Relaxed structures from a DFT study of Cl substituting for Co at the coincidence interface of B20 CoSi(001) with Ti-terminated TiN(111)

They can include metastable forms and reference structures, such as a clean host or a free molecule. Learned potentials proposed many of the starting structures, and made any amorphous part.

A periodic cell (ClCo71N45Si72Ti60), relaxed in r2SCAN with the first 54 atoms held:
249
Lattice="8.7644 0 0 -4.3822 13.1466 0 -0.7296 0.1152 23.0593" pbc="T T T"
N 1.45 0.997 18.618
N 7.294 0.954 18.637
N 2.917 3.534 18.581
N 0.014 3.611 18.566
N 5.823 3.569 18.634
N -1.472 6.168 18.585
N 1.44 6.208 18.599
N 4.365 6.162 18.616
N 4.38 0.949 18.683
N -2.945 8.817 18.679
N -0.006 8.824 18.674
N 2.901 8.774 18.662
N -1.475 11.44 18.699
N -4.361 11.509 18.673
N 1.457 11.472 18.734
Ti 2.895 5.268 19.647
Ti -1.435 2.768 19.661
Ti -1.472 7.897 19.737
Ti 2.973 10.552 19.706
Ti 0.004 0.122 19.779
Ti 2.877 0.099 19.753
Ti 4.371 2.693 19.843
Ti 1.453 2.789 19.82
Ti 5.835 5.296 19.815
Ti -0.015 5.352 19.8
Ti 4.337 7.865 19.83
Ti -2.953 10.542 19.849
Ti 1.444 7.903 19.906
Ti -0.01 10.596 19.942
Ti 1.472 13.241 19.915
Co -0.924 4.048 21.729
Co 3.558 4.154 21.725
Si 2.731 1.835 21.796
Si -1.687 6.347 21.818
Si 2.69 6.474 21.803
Si 6.923 1.785 21.872
Co -0.784 8.612 21.863
Co 3.519 8.699 21.856
Co -0.718 12.825 21.891
Co 3.406 12.785 21.879
Si -1.666 10.73 22
Si 2.469 10.727 22.034
Si 1.313 4.169 22.196
Si -3.056 12.839 22.184
Si 5.69 4.057 22.405
Si -3.041 8.518 22.393
Co 0.435 1.923 22.494
Co 0.453 6.366 22.608
Co 4.849 6.366 22.59
Si 1.326 8.508 22.609
Co 4.795 1.92 22.721
Co -3.926 10.729 22.677
Si 1.307 12.811 22.71
Co 0.402 10.696 22.89
Co 3.308 0.843 0.849
Co -1.034 5.26 0.841
Co 3.33 5.266 0.8
Co 7.759 0.883 0.939
Si -0.133 3.11 0.871
Si 4.188 3.132 0.88
Si -0.16 7.502 0.943
Si 4.246 7.522 0.926
Co -1.064 9.619 0.971
Co 3.348 9.655 1.011
Si -0.197 11.891 1.045
Si 4.251 11.874 1.016
Si 1.207 0.925 1.686
Co 2.075 3.059 1.747
Si 1.21 5.296 1.664
Si 5.585 5.305 1.66
Si 5.571 0.934 1.771
Co 6.477 3.069 1.769
Co 2.089 7.446 1.803
Co -2.306 7.45 1.797
Si -3.181 9.693 1.764
Si 1.201 9.677 1.858
Co -2.312 11.836 1.86
Co 2.087 11.839 1.897
Co -0.117 3.993 3.025
Co 4.259 3.998 3.016
Si 3.376 1.761 3.099
Si 7.781 1.766 3.124
Si -0.992 6.122 3.086
Si 3.397 6.128 3.079
Co -0.134 8.357 3.105
Co 4.264 8.371 3.095
Co -0.131 12.773 3.127
Co 4.271 12.775 3.122
Si -1.004 10.516 3.18
Si 3.402 10.527 3.196
Si 2.016 3.949 3.881
Si 6.404 3.951 3.891
Co 5.526 6.183 3.949
Si -2.36 8.328 3.946
Co 1.154 1.808 3.979
Co 5.526 1.811 3.976
Co 1.143 6.186 3.952
Si 2.026 8.323 3.956
Co -3.23 10.572 4.036
Co 1.141 10.573 4.046
Si -2.373 12.718 3.973
Si 2.017 12.72 3.991
Co -1.044 5.27 5.227
Co 3.329 5.271 5.212
Co 3.325 0.902 5.263
Co 7.731 0.9 5.274
Si -0.177 3.131 5.281
Si 4.203 3.133 5.26
Si -0.178 7.509 5.311
Si 4.214 7.516 5.302
Co -1.063 9.662 5.314
Co 3.333 9.657 5.309
Si -0.189 11.89 5.349
Si 4.211 11.896 5.359
Si 1.188 0.949 6.149
Si 5.596 0.95 6.119
Co 2.054 3.085 6.13
Co 6.462 3.07 6.141
Si 1.183 5.327 6.08
Si 5.589 5.313 6.065
Co -2.32 7.468 6.162
Co 2.055 7.479 6.161
Si -3.19 9.716 6.178
Si 1.19 9.718 6.176
Co -2.323 11.847 6.241
Co 2.074 11.847 6.227
Co -0.126 4.009 7.398
Co 4.274 4.007 7.366
Si 3.379 6.156 7.408
Co -0.127 8.387 7.44
Co -0.108 12.827 7.424
Si 3.377 1.803 7.467
Si -0.999 6.143 7.5
Co 4.266 8.395 7.458
Co 4.268 12.782 7.478
Si 7.781 1.779 7.58
Si -1.035 10.532 7.617
Si 3.386 10.537 7.591
Si 1.981 3.955 8.229
Co 5.568 1.809 8.344
Si 6.435 3.967 8.257
Co 1.109 6.219 8.307
Co 5.527 6.174 8.259
Si -2.357 8.29 8.317
Si 1.997 8.322 8.325
Co 1.103 1.867 8.421
Co 1.117 10.566 8.424
Si -2.42 12.735 8.38
Si 2.14 12.752 8.354
Co -3.287 10.618 8.532
Co 3.309 5.255 9.45
Co 3.307 0.948 9.573
Si 4.229 3.164 9.635
Si 0.075 12.219 9.554
Co -1.008 5.219 9.655
Si 4.204 7.411 9.705
Co -1.056 9.475 9.689
Co 3.331 9.56 9.692
Co 7.743 0.891 9.865
Si -0.132 7.396 10.008
Si -0.142 3.121 10.194
Si 4.228 11.758 10.24
Si 5.372 5.231 10.32
Si 1.246 5.225 10.351
Si 5.48 1.085 10.538
Co 2.198 3.146 10.46
Co 6.329 3.2 10.467
Co -2.351 7.235 10.497
Co 2.121 7.336 10.492
Si -3.288 9.333 10.512
Si 1.224 9.588 10.532
Si 1.264 1.031 10.569
Co 1.967 11.904 10.604
Cl -1.462 11.297 11.108
Ti 2.912 5.321 12.415
Ti 4.391 2.689 12.453
Ti -0.04 5.372 12.511
Ti 4.348 7.978 12.48
Ti 2.915 10.576 12.548
Ti -4.424 13.176 12.543
Ti 2.9 0.123 12.553
Ti 7.301 2.647 12.579
Ti 1.414 2.698 12.62
Ti -1.5 8.006 12.555
Ti 1.445 8.013 12.632
Ti 5.892 5.358 12.656
Ti -2.976 10.626 12.735
Ti 0.056 10.586 12.684
Ti 1.49 13.158 12.721
N 4.38 4.451 13.636
N -0.014 1.795 13.75
N 2.919 1.844 13.683
N 5.829 1.821 13.739
N -1.446 4.409 13.692
N 1.446 4.485 13.668
N -0.021 7.093 13.703
N 2.913 7.083 13.688
N 5.822 7.133 13.715
N 4.356 9.689 13.749
N -2.925 12.395 13.745
N -1.474 9.73 13.768
N 1.489 9.727 13.817
N 2.936 12.299 13.797
N -0.01 12.353 13.764
Ti 1.458 0.942 14.929
Ti 4.359 0.957 14.946
Ti -0.023 3.591 14.928
Ti 2.937 3.59 14.863
Ti 5.827 3.553 14.894
Ti -1.47 6.198 14.913
Ti 1.461 6.199 14.873
Ti 4.36 6.197 14.881
Ti 7.317 0.939 14.961
Ti -2.929 8.831 14.952
Ti -0.023 8.83 14.961
Ti 2.928 8.825 14.956
Ti -1.449 11.478 14.992
Ti 1.46 11.455 15.001
Ti 4.375 11.47 14.977
N 2.915 5.33 16.133
N 1.464 2.707 16.157
N 4.373 2.704 16.156
N 7.29 2.703 16.163
N -0.007 5.341 16.152
N 5.827 5.331 16.151
N 4.375 7.947 16.184
N -1.476 7.954 16.192
N 1.449 7.959 16.195
N -2.924 10.582 16.224
N -0.01 10.582 16.239
N 2.918 10.575 16.223
N -4.384 13.219 16.205
N -1.458 13.213 16.204
N 1.445 13.213 16.222
Ti 0.008 1.829 17.41
Ti 2.915 1.829 17.417
Ti 5.827 1.813 17.423
Ti 1.443 4.444 17.36
Ti 4.391 4.442 17.403
Ti -1.483 4.468 17.407
Ti -0.002 7.078 17.421
Ti 2.906 7.085 17.423
Ti 5.818 7.075 17.429
Ti -2.934 12.328 17.433
Ti -1.465 9.722 17.493
Ti 1.436 9.715 17.491
Ti 4.375 9.708 17.467
Ti 0.007 12.33 17.514
Ti 2.91 12.353 17.478

A periodic cell (ClCo71N45Si72Ti60), relaxed in r2SCAN with the first 54 atoms held:
249
Lattice="8.7644 0 0 -4.3822 13.1466 0 -0.7296 0.1152 23.0593" pbc="T T T"
N 1.45 0.997 18.618
N 7.294 0.954 18.637
N 2.917 3.534 18.581
N 0.014 3.611 18.566
N 5.823 3.569 18.634
N -1.472 6.168 18.585
N 1.44 6.208 18.599
N 4.365 6.162 18.616
N 4.38 0.949 18.683
N -2.945 8.817 18.679
N -0.006 8.824 18.674
N 2.901 8.774 18.662
N -1.475 11.44 18.699
N -4.361 11.509 18.673
N 1.457 11.472 18.734
Ti 2.895 5.268 19.647
Ti -1.435 2.768 19.661
Ti -1.472 7.897 19.737
Ti 2.973 10.552 19.706
Ti 0.004 0.122 19.779
Ti 2.877 0.099 19.753
Ti 4.371 2.693 19.843
Ti 1.453 2.789 19.82
Ti 5.835 5.296 19.815
Ti -0.015 5.352 19.8
Ti 4.337 7.865 19.83
Ti -2.953 10.542 19.849
Ti 1.444 7.903 19.906
Ti -0.01 10.596 19.942
Ti 1.472 13.241 19.915
Co -0.924 4.048 21.729
Co 3.558 4.154 21.725
Si 2.731 1.835 21.796
Si -1.687 6.347 21.818
Si 2.69 6.474 21.803
Si 6.923 1.785 21.872
Co -0.784 8.612 21.863
Co 3.519 8.699 21.856
Co -0.718 12.825 21.891
Co 3.406 12.785 21.879
Si -1.666 10.73 22
Si 2.469 10.727 22.034
Si 1.313 4.169 22.196
Si -3.056 12.839 22.184
Si 5.69 4.057 22.405
Si -3.041 8.518 22.393
Co 0.435 1.923 22.494
Co 0.453 6.366 22.608
Co 4.849 6.366 22.59
Si 1.326 8.508 22.609
Co 4.795 1.92 22.721
Co -3.926 10.729 22.677
Si 1.307 12.811 22.71
Co 0.402 10.696 22.89
Co 3.327 0.839 0.849
Co -1.015 5.251 0.839
Co 3.347 5.26 0.798
Co 7.779 0.877 0.936
Si -0.112 3.105 0.873
Si 4.205 3.128 0.886
Si -0.143 7.497 0.942
Si 4.263 7.517 0.925
Co -1.045 9.613 0.969
Co 3.367 9.649 1.006
Si -0.178 11.89 1.047
Si 4.27 11.871 1.013
Si 1.232 0.918 1.683
Si 1.233 5.285 1.663
Si 5.606 5.294 1.66
Si 5.595 0.929 1.772
Co 2.1 3.047 1.754
Co 6.502 3.059 1.771
Co -2.281 7.437 1.795
Co 2.113 7.433 1.801
Si -3.157 9.684 1.759
Si 1.225 9.669 1.853
Co -2.285 11.826 1.86
Co 2.111 11.832 1.895
Co -0.076 3.978 3.03
Co 4.296 3.98 3.025
Si 3.416 1.746 3.107
Si 7.818 1.757 3.119
Si -0.956 6.107 3.083
Si 3.431 6.112 3.078
Co -0.095 8.342 3.1
Co 4.3 8.355 3.089
Co -0.091 12.761 3.131
Co 4.317 12.763 3.116
Si -0.961 10.508 3.179
Si 3.439 10.514 3.184
Si 2.06 3.927 3.892
Si 6.442 3.931 3.895
Co 5.566 6.165 3.944
Si -2.319 8.313 3.94
Si 2.067 8.308 3.948
Co 1.202 1.793 3.977
Co 5.565 1.79 3.988
Co 1.184 6.163 3.95
Co -3.18 10.551 4.02
Co 1.181 10.559 4.038
Si -2.319 12.698 3.979
Si 2.05 12.703 3.992
Co 7.759 0.881 5.246
Co -0.986 5.245 5.222
Co 3.38 5.244 5.211
Co 3.401 0.868 5.277
Si -0.123 3.1 5.291
Si 4.248 3.093 5.286
Si -0.124 7.491 5.302
Si 4.267 7.503 5.294
Co -1.002 9.639 5.3
Co 3.386 9.644 5.293
Si 4.254 11.864 5.311
Si -0.111 11.883 5.391
Si 1.276 0.927 6.119
Co 6.509 3.061 6.129
Si 1.244 5.292 6.078
Si 5.642 5.297 6.056
Co -2.264 7.453 6.148
Co 2.111 7.454 6.142
Si 5.631 0.926 6.176
Co 2.129 3.03 6.165
Si -3.129 9.714 6.175
Si 1.259 9.697 6.162
Co 2.121 11.836 6.229
Co -2.229 11.819 6.259
Co -4.414 12.782 7.326
Co -0.058 3.974 7.407
Co 4.336 3.997 7.364
Si 3.447 6.145 7.396
Co -0.058 8.363 7.435
Co 4.335 8.38 7.443
Si -0.934 6.124 7.467
Si 3.421 1.692 7.622
Si 7.832 1.72 7.557
Si -0.935 10.494 7.593
Si 3.479 10.556 7.609
Co -0.057 12.75 7.566
Si 2.065 3.927 8.243
Si 6.504 3.947 8.247
Co 5.596 6.18 8.239
Co 5.642 1.84 8.344
Co 1.181 6.204 8.275
Si -2.281 8.291 8.306
Si 2.079 8.295 8.293
Co 1.177 1.827 8.438
Co 1.266 10.523 8.388
Si 2.146 12.788 8.396
Co -3.188 10.545 8.479
Si -2.282 12.758 8.454
Co 3.378 5.278 9.443
Si 4.318 3.206 9.649
Co -0.948 5.246 9.607
Co -4.516 13.081 9.61
Si 4.308 7.407 9.716
Co -0.93 9.489 9.706
Co 3.425 9.468 9.703
Si -0.103 11.674 9.811
Si -0.053 7.398 9.926
Si -0.058 3.188 10.114
Si 1.297 5.268 10.328
Si 5.456 5.254 10.291
Si 6.996 1.077 10.449
Co 2.241 3.215 10.483
Co 6.443 3.259 10.488
Co -2.252 7.215 10.492
Co 2.185 7.326 10.491
Si 1.292 9.557 10.516
Co 2.136 11.837 10.519
Si 1.484 1.026 10.6
Si -2.995 9.356 10.564
Co -2.212 11.774 10.57
Si 4.348 11.235 10.668
Cl 4.299 0.919 11.117
Ti 2.902 5.337 12.436
Ti 4.349 8.012 12.449
Ti 4.36 2.779 12.514
Ti -0.051 5.373 12.485
Ti -0.037 10.619 12.494
Ti -4.437 13.146 12.465
Ti 1.408 2.689 12.631
Ti 7.313 2.68 12.612
Ti 1.44 8.031 12.622
Ti -1.513 8.058 12.551
Ti 2.852 10.565 12.623
Ti 1.444 13.193 12.638
Ti 5.891 5.383 12.659
Ti -2.974 10.634 12.744
Ti -1.534 13.188 12.679
N 2.903 1.84 13.729
N 5.818 1.831 13.725
N -1.456 4.443 13.71
N 1.44 4.493 13.671
N 4.372 4.506 13.666
N -0.032 7.104 13.681
N 2.904 7.105 13.686
N 5.817 7.153 13.709
N -0.028 1.774 13.753
N 1.412 9.749 13.798
N 4.335 9.712 13.773
N -1.483 9.75 13.761
N -0.031 12.338 13.757
N 2.898 12.315 13.773
N -2.992 12.363 13.809
Ti -0.027 3.614 14.928
Ti 2.923 3.603 14.881
Ti 5.818 3.575 14.901
Ti -1.473 6.215 14.913
Ti 1.448 6.206 14.87
Ti 4.349 6.217 14.882
Ti -0.036 8.853 14.945
Ti 1.423 0.947 14.959
Ti 7.291 0.942 14.951
Ti 4.355 0.966 14.972
Ti -2.952 8.835 14.961
Ti 2.9 8.835 14.96
Ti -1.464 11.465 14.978
Ti 1.408 11.463 14.965
Ti 4.341 11.487 15.009
N 2.907 5.344 16.136
N 1.456 2.716 16.162
N 4.368 2.71 16.159
N 7.284 2.708 16.163
N 5.822 5.346 16.154
N -0.013 5.351 16.152
N -1.485 7.963 16.191
N 1.434 7.966 16.191
N 4.36 7.962 16.185
N -2.94 10.585 16.23
N -0.02 10.584 16.233
N 2.889 10.576 16.222
N -4.407 13.222 16.214
N -1.468 13.214 16.212
N 1.434 13.212 16.214
Ti 0.001 1.823 17.404
Ti 2.912 1.834 17.427
Ti 5.821 1.817 17.425
Ti 1.438 4.45 17.361
Ti 4.39 4.444 17.403
Ti -1.485 4.47 17.406
Ti -0.006 7.082 17.419
Ti 2.902 7.091 17.419
Ti 5.814 7.079 17.43
Ti -2.938 12.329 17.436
Ti -1.472 9.724 17.488
Ti 1.432 9.718 17.491
Ti 4.369 9.707 17.473
Ti 0.001 12.329 17.511
Ti 2.9 12.355 17.471

A periodic cell (ClCo71N45Si72Ti60), relaxed in r2SCAN with the first 54 atoms held:
249
Lattice="8.7644 0 0 -4.3822 13.1466 0 -0.7296 0.1152 23.0593" pbc="T T T"
N 1.45 0.997 18.618
N 7.294 0.954 18.637
N 2.917 3.534 18.581
N 0.014 3.611 18.566
N 5.823 3.569 18.634
N -1.472 6.168 18.585
N 1.44 6.208 18.599
N 4.365 6.162 18.616
N 4.38 0.949 18.683
N -2.945 8.817 18.679
N -0.006 8.824 18.674
N 2.901 8.774 18.662
N -1.475 11.44 18.699
N -4.361 11.509 18.673
N 1.457 11.472 18.734
Ti 2.895 5.268 19.647
Ti -1.435 2.768 19.661
Ti -1.472 7.897 19.737
Ti 2.973 10.552 19.706
Ti 0.004 0.122 19.779
Ti 2.877 0.099 19.753
Ti 4.371 2.693 19.843
Ti 1.453 2.789 19.82
Ti 5.835 5.296 19.815
Ti -0.015 5.352 19.8
Ti 4.337 7.865 19.83
Ti -2.953 10.542 19.849
Ti 1.444 7.903 19.906
Ti -0.01 10.596 19.942
Ti 1.472 13.241 19.915
Co -0.924 4.048 21.729
Co 3.558 4.154 21.725
Si 2.731 1.835 21.796
Si -1.687 6.347 21.818
Si 2.69 6.474 21.803
Si 6.923 1.785 21.872
Co -0.784 8.612 21.863
Co 3.519 8.699 21.856
Co -0.718 12.825 21.891
Co 3.406 12.785 21.879
Si -1.666 10.73 22
Si 2.469 10.727 22.034
Si 1.313 4.169 22.196
Si -3.056 12.839 22.184
Si 5.69 4.057 22.405
Si -3.041 8.518 22.393
Co 0.435 1.923 22.494
Co 0.453 6.366 22.608
Co 4.849 6.366 22.59
Si 1.326 8.508 22.609
Co 4.795 1.92 22.721
Co -3.926 10.729 22.677
Si 1.307 12.811 22.71
Co 0.402 10.696 22.89
Co 3.295 0.825 0.847
Co -1.047 5.242 0.841
Co 3.318 5.248 0.799
Co 7.746 0.869 0.94
Si -0.148 3.09 0.872
Si 4.172 3.112 0.881
Si -0.174 7.481 0.942
Si 4.231 7.5 0.928
Co -1.076 9.6 0.968
Co 3.334 9.636 1.01
Si -0.213 11.87 1.045
Si 4.234 11.853 1.016
Si 1.19 0.892 1.687
Co 2.06 3.026 1.747
Si 1.193 5.264 1.664
Si 5.567 5.273 1.661
Si 5.551 0.902 1.771
Co 6.46 3.038 1.771
Co -2.32 7.416 1.796
Co 2.074 7.412 1.802
Si -3.199 9.658 1.763
Si 1.181 9.642 1.855
Co -2.329 11.802 1.858
Co 2.07 11.806 1.896
Co -0.142 3.951 3.029
Co 4.235 3.954 3.021
Si 3.348 1.713 3.102
Si 7.75 1.721 3.127
Si -1.018 6.077 3.092
Si 3.371 6.082 3.087
Co -0.158 8.312 3.105
Co 4.237 8.324 3.097
Co -0.156 12.727 3.13
Co 4.241 12.731 3.123
Si -1.032 10.469 3.182
Si 3.37 10.477 3.2
Si 1.986 3.893 3.884
Si 6.375 3.894 3.897
Si -2.392 8.266 3.947
Co 1.123 1.749 3.98
Co 5.495 1.75 3.986
Co 1.117 6.128 3.958
Co 5.5 6.126 3.958
Si 1.994 8.264 3.957
Co -3.264 10.507 4.035
Co 1.109 10.51 4.049
Si -2.409 12.653 3.973
Si 1.98 12.653 3.996
Co -1.075 5.204 5.232
Co 3.3 5.202 5.22
Co 3.288 0.823 5.259
Co 7.678 0.83 5.267
Si -0.218 3.055 5.285
Si 4.167 3.06 5.262
Si -0.212 7.44 5.316
Si 4.179 7.444 5.308
Co -1.099 9.582 5.307
Co 3.293 9.583 5.309
Si -0.226 11.815 5.359
Si 4.159 11.82 5.353
Si 5.533 0.844 6.133
Si 1.13 0.86 6.139
Co 2.016 2.996 6.123
Co 6.421 2.983 6.141
Si 1.149 5.25 6.082
Si 5.553 5.234 6.075
Co -2.359 7.388 6.173
Co 2.021 7.397 6.162
Si -3.239 9.625 6.176
Si 1.15 9.627 6.177
Co -2.379 11.755 6.225
Co 2.028 11.758 6.236
Si 3.326 1.672 7.44
Co -0.17 3.929 7.407
Co 4.242 3.909 7.373
Si 3.35 6.075 7.428
Si -1.044 6.066 7.502
Co -0.18 8.295 7.464
Co 4.219 8.298 7.472
Co -0.161 12.667 7.46
Co 4.178 12.691 7.467
Si 7.671 1.625 7.589
Si -1.067 10.43 7.579
Si 3.322 10.439 7.62
Si 1.976 3.867 8.198
Si 6.385 3.844 8.268
Co 1.079 6.117 8.313
Co 5.489 6.078 8.289
Si -2.407 8.213 8.345
Si 1.959 8.222 8.328
Si -2.527 12.602 8.346
Co 1.034 1.746 8.416
Co 5.473 1.684 8.353
Co 1.079 10.442 8.407
Si 2.032 12.654 8.437
Co -3.327 10.465 8.473
Co 3.212 0.758 9.488
Co 3.291 5.147 9.464
Si 4.197 3.034 9.634
Si -0.102 3.201 9.735
Co -1.077 5.174 9.665
Co -1.107 9.475 9.733
Si 4.178 7.314 9.779
Co 3.282 9.413 9.754
Si -0.324 11.703 9.813
Si -0.194 7.336 9.937
Si 4.11 11.494 10.222
Si 5.354 5.111 10.346
Si 5.143 0.687 10.4
Co 2.149 3.028 10.433
Si 1.23 5.141 10.387
Co 6.328 3.044 10.464
Co -2.394 7.174 10.512
Co 2.042 7.243 10.514
Si 1.111 9.47 10.528
Co 1.828 11.682 10.521
Si 1.346 0.922 10.56
Si -3.228 9.384 10.555
Co -2.431 11.794 10.578
Cl 7.469 1.155 11.054
Ti 4.404 2.762 12.445
Ti 2.923 5.348 12.426
Ti 2.968 0.112 12.506
Ti -0.015 5.452 12.538
Ti 4.367 8.027 12.481
Ti -1.494 8.078 12.516
Ti 0.013 10.661 12.55
Ti 1.454 2.726 12.632
Ti 1.471 8.036 12.646
Ti 2.912 10.588 12.558
Ti -4.307 13.137 12.605
Ti 5.928 0.072 12.681
Ti 7.329 2.809 12.713
Ti 5.896 5.416 12.661
Ti -2.928 10.659 12.695
N 2.945 1.848 13.676
N 5.855 1.865 13.724
N -1.433 4.518 13.743
N 1.464 4.521 13.682
N 4.393 4.49 13.659
N 2.93 7.117 13.703
N -0.011 7.153 13.704
N 5.839 7.177 13.715
N -1.457 9.775 13.734
N 0.011 12.384 13.72
N 0.009 1.809 13.756
N 4.377 9.734 13.761
N 1.461 9.781 13.771
N 2.957 12.324 13.783
N -2.865 12.39 13.786
Ti 1.484 0.971 14.946
Ti 4.387 0.975 14.937
Ti 2.948 3.616 14.869
Ti 5.835 3.599 14.922
Ti -1.454 6.243 14.921
Ti 1.472 6.227 14.885
Ti 4.365 6.231 14.885
Ti -2.922 8.86 14.948
Ti -0.011 8.878 14.945
Ti 7.328 0.969 14.985
Ti 0.004 3.63 14.951
Ti 2.926 8.861 14.952
Ti -1.43 11.499 14.96
Ti 1.461 11.48 14.955
Ti 4.38 11.495 14.989
N 2.924 5.348 16.137
N 0.011 0.081 16.207
N 2.942 0.082 16.201
N 1.478 2.722 16.161
N 4.38 2.716 16.157
N 7.299 2.725 16.173
N 0.001 5.373 16.162
N 5.832 5.362 16.159
N -1.468 7.984 16.192
N 1.452 7.984 16.192
N 4.377 7.975 16.18
N -2.912 10.6 16.222
N 0.004 10.603 16.226
N 2.917 10.593 16.214
N 1.454 13.226 16.211
Ti 0.012 1.832 17.407
Ti 2.924 1.836 17.42
Ti 5.828 1.822 17.426
Ti 4.396 4.45 17.404
Ti -1.477 4.475 17.408
Ti 1.445 4.452 17.361
Ti 0.002 7.096 17.422
Ti 2.909 7.097 17.422
Ti 5.819 7.086 17.432
Ti -2.928 12.333 17.433
Ti -1.462 9.728 17.486
Ti 1.439 9.723 17.488
Ti 4.38 9.715 17.469
Ti 0.012 12.336 17.503
Ti 2.91 12.358 17.474
